Relaxed structures: Pm-3m PrHg(100) on Cc Cu2SiS3(010)

8 cells of PrHg(100) on 3 of Cu2SiS3(010), with [001] along [101]; the film is strained by −0.2% and −4.0% in the plane and +3.7% along its normal. The learned potential PET-MAD placed the film on the substrate, for up to three pairs of terminations. DFT then relaxed up to 6 Å on each side of the interface, with the rest of the substrate held and the rest of the film rigid, and the same atoms of each slab alone.

The interface (48 Cu, 32 Hg, 32 Pr, 72 S and 24 Si atoms), relaxed in r2SCAN+rVV10:
208
Lattice="4.2906 5.9656 0 -14.5086 5.9656 0 0 0 50.4" pbc="T T F"
S 0.128 2.326 6.708
S -8.114 8.292 6.708
S -1.847 8.292 6.708
S -10.439 5.192 6.84
S -4.173 5.192 6.84
S 2.093 5.192 6.84
Cu -0.395 0.334 7.587
Si -4.512 3.282 7.555
Si 1.754 3.282 7.555
Cu -8.637 6.299 7.587
Cu -2.371 6.299 7.587
Si -6.488 9.248 7.555
S -3.074 2.322 8.725
Cu -7.054 2.967 8.69
Cu -0.787 2.967 8.69
S -11.316 8.287 8.725
S -5.05 8.287 8.725
Cu -9.03 8.933 8.69
Cu -11.313 5.957 8.816
Cu -5.047 5.957 8.816
Cu 1.22 5.957 8.816
S -7.241 5.27 8.992
S -0.974 5.27 8.992
S -9.216 11.236 8.992
Cu -4.102 2.993 10.631
Cu -12.345 8.959 10.631
Cu -6.078 8.959 10.631
S 0.008 2.228 10.718
Si -14.412 6.096 10.681
Si -8.145 6.096 10.681
Si -1.879 6.096 10.681
S -8.235 8.194 10.718
S -1.968 8.194 10.718
S -10.24 5.309 10.788
S -3.974 5.309 10.788
S 2.293 5.309 10.788
S -7.11 5.3 12.476
S -0.844 5.3 12.476
S -9.086 11.265 12.476
S -3.135 2.234 12.57
Cu -7.253 2.99 12.606
Cu -0.987 2.99 12.606
Si -11.29 6.106 12.575
Si -5.024 6.106 12.575
Si 1.243 6.106 12.575
S -11.377 8.199 12.57
S -5.111 8.199 12.57
Cu -9.229 8.956 12.606
Cu -0.013 0.014 14.347
S -10.402 5.275 14.28
S -4.135 5.275 14.28
S 2.131 5.275 14.28
Cu -8.255 5.98 14.347
Cu -1.989 5.98 14.347
S -0.014 2.292 14.528
Cu -4.134 2.997 14.461
Cu 2.132 2.997 14.461
S -8.257 8.258 14.528
S -1.99 8.258 14.528
Cu -6.11 8.963 14.461
Si -7.169 3.124 16.233
Si -0.903 3.124 16.233
S -7.256 5.216 16.239
S -0.99 5.216 16.239
Cu -11.374 5.973 16.202
Cu -5.108 5.973 16.202
Cu 1.159 5.973 16.202
Si -9.145 9.089 16.233
S -9.232 11.182 16.239
S -2.989 2.317 16.332
S -11.231 8.283 16.332
S -4.965 8.283 16.332
S 0.144 2.317 18.01
S -8.098 8.283 18.01
S -1.832 8.283 18.01
Cu 0.001 0.007 18.139
Si -4.036 3.124 18.108
Si 2.231 3.124 18.108
S -10.389 5.216 18.103
S -4.123 5.216 18.103
S 2.143 5.216 18.103
Cu -8.241 5.973 18.139
Cu -1.975 5.973 18.139
Si -6.012 9.089 18.108
S -3.147 2.292 19.814
S -11.39 8.258 19.814
S -5.123 8.258 19.814
Cu -7.267 2.997 19.88
Cu -1.001 2.997 19.88
Cu -9.243 8.963 19.88
Cu -11.388 5.98 19.995
Cu -5.122 5.98 19.995
Cu 1.145 5.98 19.995
S -7.269 5.275 20.061
S -1.002 5.275 20.061
S -9.244 11.241 20.061
Cu -4.12 2.99 21.736
Cu 2.146 2.99 21.736
Cu -6.096 8.956 21.736
Si 0.085 0.141 21.767
S -0.002 2.234 21.772
Si -8.157 6.106 21.767
Si -1.891 6.106 21.767
S -8.244 8.199 21.772
S -1.978 8.199 21.772
S -10.243 5.3 21.865
S -3.977 5.3 21.865
S 2.289 5.3 21.865
S -2.982 2.26 23.507
S -7.183 5.284 23.517
S -9.072 11.246 23.523
S -0.784 5.316 23.561
Si -11.299 6.114 23.599
Si -5.14 6.134 23.582
S -11.337 8.202 23.585
S -5.068 8.225 23.648
Si 1.311 6.115 23.678
Cu -9.221 8.98 23.656
Cu -0.867 3.034 23.752
Cu -2.77 8.254 24.027
Cu -4.081 2.87 25.314
S -4.66 5.069 25.32
S -10.442 5.245 25.331
Cu -1.096 6.723 25.253
S 2.252 5.287 25.367
Cu -14.354 5.926 25.524
Cu -8.277 5.979 25.519
S 0.19 2.22 25.553
S -8.286 8.262 25.55
Cu -6.096 8.881 25.602
Cu -12.198 8.965 25.553
S -2.756 7.744 26.306
Cu -12.03 6.54 26.471
Cu -5.957 6.441 26.674
Cu 0.887 6.547 26.671
Si -4.997 2.187 27.288
S -11.198 8.342 27.535
Si -8.956 8.751 27.526
S -9.172 11.049 27.507
Si -0.088 2.585 27.664
S -0.392 4.778 27.747
S -7.629 5.33 27.688
Pr -3.268 4.96 27.774
S -5.434 8.368 27.778
S -2.273 2.185 27.92
Pr -10.347 5.065 28.405
Pr -2.84 8.88 29.126
Pr -7.105 7.29 29.728
Pr 0.382 6.679 29.814
Pr -12.88 7.092 29.76
Pr -10.268 9.734 30.009
Pr -1.307 3.39 30.349
Hg -2.654 6.191 30.912
Hg -4.445 3.667 30.989
Hg -9.998 6.886 31.214
Hg -7.513 10.336 31.241
Hg -1.026 0.555 31.671
Hg 1.435 3.917 31.661
Hg -4.889 8.41 31.741
Hg -7.304 4.983 31.794
Pr -2.115 8.383 33.293
Pr -12.855 7.136 33.424
Pr -7.766 7.918 33.438
Pr -4.621 5.709 33.482
Pr 0.657 6.38 33.512
Pr -9.756 4.842 33.647
Pr -1.588 3.463 33.678
Pr -10.593 10.025 33.663
Hg -0.978 0.774 35.491
Hg -4.069 3.011 35.491
Hg 1.168 3.757 35.491
Hg -7.159 5.248 35.491
Hg -1.923 5.994 35.491
Hg -10.25 7.486 35.491
Hg -5.014 8.231 35.491
Hg -8.105 10.469 35.491
Pr -1.45 3.384 37.474
Pr -9.777 4.876 37.474
Pr -4.541 5.621 37.474
Pr 0.695 6.367 37.474
Pr -12.868 7.113 37.474
Pr -7.632 7.859 37.474
Pr -2.396 8.604 37.474
Pr -10.723 10.096 37.474
Hg -0.972 0.775 39.54
Hg -4.063 3.012 39.54
Hg 1.173 3.757 39.54
Hg -7.154 5.249 39.54
Hg -1.918 5.995 39.54
Hg -10.244 7.486 39.54
Hg -5.008 8.232 39.54
Hg -8.099 10.469 39.54
Pr -1.446 3.375 41.578
Pr -9.773 4.866 41.578
Pr -4.537 5.612 41.578
Pr 0.699 6.357 41.578
Pr -12.864 7.103 41.578
Pr -7.628 7.849 41.578
Pr -2.392 8.595 41.578
Pr -10.719 10.086 41.578
Hg -0.974 0.762 43.458
Hg -4.065 2.999 43.458
Hg 1.171 3.745 43.458
Hg -7.156 5.236 43.458
Hg -1.92 5.982 43.458
Hg -10.247 7.473 43.458
Hg -5.011 8.219 43.458
Hg -8.102 10.456 43.458

The strained slab of Pm-3m PrHg(100) alone (32 Hg and 32 Pr atoms), relaxed in r2SCAN+rVV10:
64
Lattice="4.2906 5.9656 0 -14.5086 5.9656 0 0 0 28" pbc="T T F"
Pr -1.452 3.411 7.266
Pr -9.779 4.902 7.266
Pr -4.543 5.648 7.266
Pr 0.693 6.394 7.266
Pr -12.87 7.139 7.266
Pr -7.634 7.885 7.266
Pr -2.398 8.631 7.266
Pr -10.725 10.122 7.266
Hg -0.981 0.803 9.045
Hg -4.072 3.041 9.045
Hg 1.164 3.786 9.045
Hg -7.163 5.278 9.045
Hg -1.927 6.023 9.045
Hg -10.253 7.515 9.045
Hg -5.017 8.26 9.045
Hg -8.108 10.498 9.045
Pr -1.456 3.416 11.122
Pr -9.783 4.907 11.122
Pr -4.547 5.653 11.122
Pr 0.689 6.399 11.122
Pr -12.874 7.144 11.122
Pr -7.638 7.89 11.122
Pr -2.401 8.636 11.122
Pr -10.728 10.127 11.122
Hg -0.984 0.807 13.056
Hg -4.074 3.044 13.056
Hg 1.162 3.79 13.056
Hg -7.165 5.281 13.056
Hg -1.929 6.027 13.056
Hg -10.256 7.518 13.056
Hg -5.02 8.264 13.056
Hg -8.111 10.501 13.056
Pr -1.456 3.417 15.04
Pr -9.783 4.908 15.04
Pr -4.547 5.654 15.04
Pr 0.689 6.4 15.04
Pr -12.874 7.145 15.04
Pr -7.638 7.891 15.04
Pr -2.402 8.637 15.04
Pr -10.729 10.128 15.04
Hg -0.978 0.807 17.106
Hg -4.069 3.044 17.106
Hg 1.168 3.79 17.106
Hg -7.159 5.281 17.106
Hg -1.923 6.027 17.106
Hg -10.25 7.519 17.106
Hg -5.014 8.264 17.106
Hg -8.105 10.501 17.106
Pr -1.452 3.407 19.144
Pr -9.779 4.899 19.144
Pr -4.543 5.644 19.144
Pr 0.693 6.39 19.144
Pr -12.87 7.136 19.144
Pr -7.634 7.881 19.144
Pr -2.398 8.627 19.144
Pr -10.725 10.118 19.144
Hg -0.98 0.794 21.023
Hg -4.071 3.032 21.023
Hg 1.165 3.777 21.023
Hg -7.162 5.269 21.023
Hg -1.926 6.014 21.023
Hg -10.253 7.506 21.023
Hg -5.017 8.252 21.023
Hg -8.107 10.489 21.023
